Relaxed surfaces of Ru2SnTe (Pmn21)

Miller indices refer to the conventional cell with roughly a = 3.7 Å, b = 6.0 Å, c = 6.6 Å. A slab's termination, or an adsorbate's site, needn't be the most stable one. Unless it was free, the lattice is the bulk crystal's, which may come from another functional.

A (011) slab (16 Ru, 8 Sn and 8 Te atoms), relaxed in RPBE with the first 10 atoms held:
32
Lattice="7.7419 0 0 0 8.9598 0 0 0 23.3374" pbc="T T F"
Ru 0 2.021 10.856
Ru 3.871 2.021 10.856
Ru 1.935 6.536 10.895
Ru 5.806 6.536 10.895
Te 1.935 0.207 10.993
Te 5.806 0.207 10.993
Sn 1.935 3.791 11.669
Sn 5.806 3.791 11.669
Te 0 6.224 12.688
Te 3.871 6.224 12.688
Sn 1.935 7.753 7.172
Te 0.012 2.146 8.277
Te 3.859 2.146 8.277
Sn 0.006 5.817 9.042
Sn 3.865 5.817 9.042
Ru 1.935 3.834 9.068
Ru 5.806 3.814 9.079
Ru 0.313 8.506 9.158
Ru 3.558 8.506 9.158
Ru 5.806 8.058 13.4
Ru 4.056 3.762 13.769
Ru 7.557 3.762 13.769
Sn 0.351 0.698 14.011
Sn 3.52 0.698 14.011
Ru 1.935 7.478 14.011
Ru 5.806 1.882 14.433
Ru 1.935 3.135 14.451
Ru 4.392 6.259 15.184
Ru 7.221 6.259 15.184
Te 1.935 5.477 15.894
Te 5.806 4.159 15.966
Sn 5.806 8.523 16.069

A (011) slab with H added as an adsorbate (1 H, 16 Ru, 8 Sn and 8 Te atoms), relaxed in RPBE with the first 23 atoms held:
33
Lattice="7.7419 0 0 0 8.9598 0 0 0 23.3374" pbc="T T F"
Sn 5.806 8.523 6.018
Te 5.806 4.159 6.122
Te 1.935 5.477 6.194
Ru 4.392 6.259 6.904
Ru 7.221 6.259 6.904
Ru 1.935 3.135 7.637
Ru 5.806 1.882 7.654
Sn 0.351 0.698 8.076
Sn 3.52 0.698 8.076
Ru 1.935 7.478 8.076
Ru 4.056 3.762 8.319
Ru 7.557 3.762 8.319
Ru 5.806 8.058 8.687
Te 0 6.224 9.4
Te 3.871 6.224 9.4
Sn 1.935 3.791 10.419
Sn 5.806 3.791 10.419
Te 1.935 0.207 11.095
Te 5.806 0.207 11.095
Ru 0 2.021 11.231
Ru 3.871 2.021 11.231
Ru 1.935 6.536 11.192
Ru 5.806 6.536 11.192
Ru 3.651 8.45 12.833
Ru 0.312 8.483 12.924
Ru 1.765 3.827 13.003
Sn 3.857 5.667 12.997
Ru 5.959 3.813 13.078
Sn 7.734 5.853 13.08
Te 3.837 2.263 13.803
Te 0.012 2.033 13.853
H 5.774 4.568 14.519
Sn 2.051 7.656 14.826

A (011) slab with H added as an adsorbate (1 H, 16 Ru, 8 Sn and 8 Te atoms), relaxed in RPBE with the first 19 atoms held:
33
Lattice="7.7419 0 0 0 8.9598 0 0 0 23.3374" pbc="T T F"
Sn 1.935 7.753 5.922
Te 0.012 2.146 7.027
Te 3.859 2.146 7.027
Ru 1.935 3.834 7.818
Ru 5.806 3.814 7.829
Sn 0.006 5.817 7.792
Sn 3.865 5.817 7.792
Ru 0.313 8.506 7.908
Ru 3.558 8.506 7.908
Ru 0 2.021 9.606
Ru 3.871 2.021 9.606
Ru 1.935 6.536 9.645
Ru 5.806 6.536 9.645
Te 1.935 0.207 9.743
Te 5.806 0.207 9.743
Sn 1.935 3.791 10.419
Sn 5.806 3.791 10.419
Te 0 6.224 11.438
Te 3.871 6.224 11.438
Ru 5.766 8.047 12.134
Sn 0.262 0.789 12.42
Ru 7.561 3.726 12.488
Ru 4.103 3.755 12.551
Ru 1.893 7.475 12.837
Sn 3.459 0.631 13.097
Ru 1.978 3.083 13.155
Ru 5.761 1.824 13.306
Ru 4.437 6.219 13.931
Ru 7.348 6.299 13.993
H 0.729 7.666 14.228
Te 5.909 4.156 14.706
Te 2.046 5.304 14.658
Sn 5.931 8.476 14.823

A (011) slab with H added as an adsorbate (1 H, 16 Ru, 8 Sn and 8 Te atoms), relaxed in RPBE with the first 19 atoms held:
33
Lattice="7.7419 0 0 0 8.9598 0 0 0 23.3374" pbc="T T F"
Sn 1.935 7.753 5.922
Te 0.012 2.146 7.027
Te 3.859 2.146 7.027
Ru 1.935 3.834 7.818
Ru 5.806 3.814 7.829
Sn 0.006 5.817 7.792
Sn 3.865 5.817 7.792
Ru 0.313 8.506 7.908
Ru 3.558 8.506 7.908
Ru 0 2.021 9.606
Ru 3.871 2.021 9.606
Ru 1.935 6.536 9.645
Ru 5.806 6.536 9.645
Te 1.935 0.207 9.743
Te 5.806 0.207 9.743
Sn 1.935 3.791 10.419
Sn 5.806 3.791 10.419
Te 0 6.224 11.438
Te 3.871 6.224 11.438
Sn 3.851 0.894 12.315
Ru 1.698 8.204 12.366
Ru 6.537 8.807 12.368
Ru 4.062 3.667 12.509
Ru 7.594 3.842 12.55
Ru 6.132 1.92 13.346
Sn 1.071 1.59 13.44
Ru 2.014 4.297 13.618
Ru 4.504 7.207 13.666
Ru 7.304 6.743 13.887
Te 5.672 4.733 14.454
Te 2.098 6.746 14.726
H 1.966 3.869 15.167
Sn 6.179 8.831 15.185

A (011) slab (16 Ru, 8 Sn and 8 Te atoms), relaxed in RPBE with the first 19 atoms held:
32
Lattice="7.7419 0 0 0 8.9598 0 0 0 23.3374" pbc="T T F"
Sn 1.935 7.753 5.922
Te 0.012 2.146 7.027
Te 3.859 2.146 7.027
Ru 1.935 3.834 7.818
Ru 5.806 3.814 7.829
Sn 0.006 5.817 7.792
Sn 3.865 5.817 7.792
Ru 0.313 8.506 7.908
Ru 3.558 8.506 7.908
Ru 0 2.021 9.606
Ru 3.871 2.021 9.606
Ru 1.935 6.536 9.645
Ru 5.806 6.536 9.645
Te 1.935 0.207 9.743
Te 5.806 0.207 9.743
Sn 1.935 3.791 10.419
Sn 5.806 3.791 10.419
Te 0 6.224 11.438
Te 3.871 6.224 11.438
Sn 3.848 0.875 12.332
Ru 1.681 8.21 12.362
Ru 6.554 8.835 12.369
Ru 4.083 3.641 12.481
Ru 7.594 3.836 12.524
Ru 6.128 1.952 13.326
Sn 1.09 1.602 13.515
Ru 2.007 4.287 13.504
Ru 4.493 7.237 13.662
Ru 7.288 6.768 13.888
Te 5.653 4.752 14.439
Te 2.088 6.687 14.72
Sn 6.15 8.859 15.183

A (011) slab (16 Ru, 8 Sn and 8 Te atoms), relaxed in RPBE with the first 23 atoms held:
32
Lattice="7.7419 0 0 0 8.9598 0 0 0 23.3374" pbc="T T F"
Sn 5.806 8.523 6.018
Te 5.806 4.159 6.122
Te 1.935 5.477 6.194
Ru 4.392 6.259 6.904
Ru 7.221 6.259 6.904
Ru 1.935 3.135 7.637
Ru 5.806 1.882 7.654
Sn 0.351 0.698 8.076
Sn 3.52 0.698 8.076
Ru 1.935 7.478 8.076
Ru 4.056 3.762 8.319
Ru 7.557 3.762 8.319
Ru 5.806 8.058 8.687
Te 0 6.224 9.4
Te 3.871 6.224 9.4
Sn 1.935 3.791 10.419
Sn 5.806 3.791 10.419
Te 1.935 0.207 11.095
Te 5.806 0.207 11.095
Ru 0 2.021 11.231
Ru 3.871 2.021 11.231
Ru 1.935 6.536 11.192
Ru 5.806 6.536 11.192
Ru 0.321 8.52 12.941
Ru 3.619 8.499 12.876
Ru 1.77 3.841 13.016
Ru 5.958 3.834 13.003
Sn 3.858 5.73 13.001
Sn 7.734 5.889 13.09
Te 0 2.063 13.843
Te 3.854 2.279 13.786
Sn 2.026 7.751 14.875
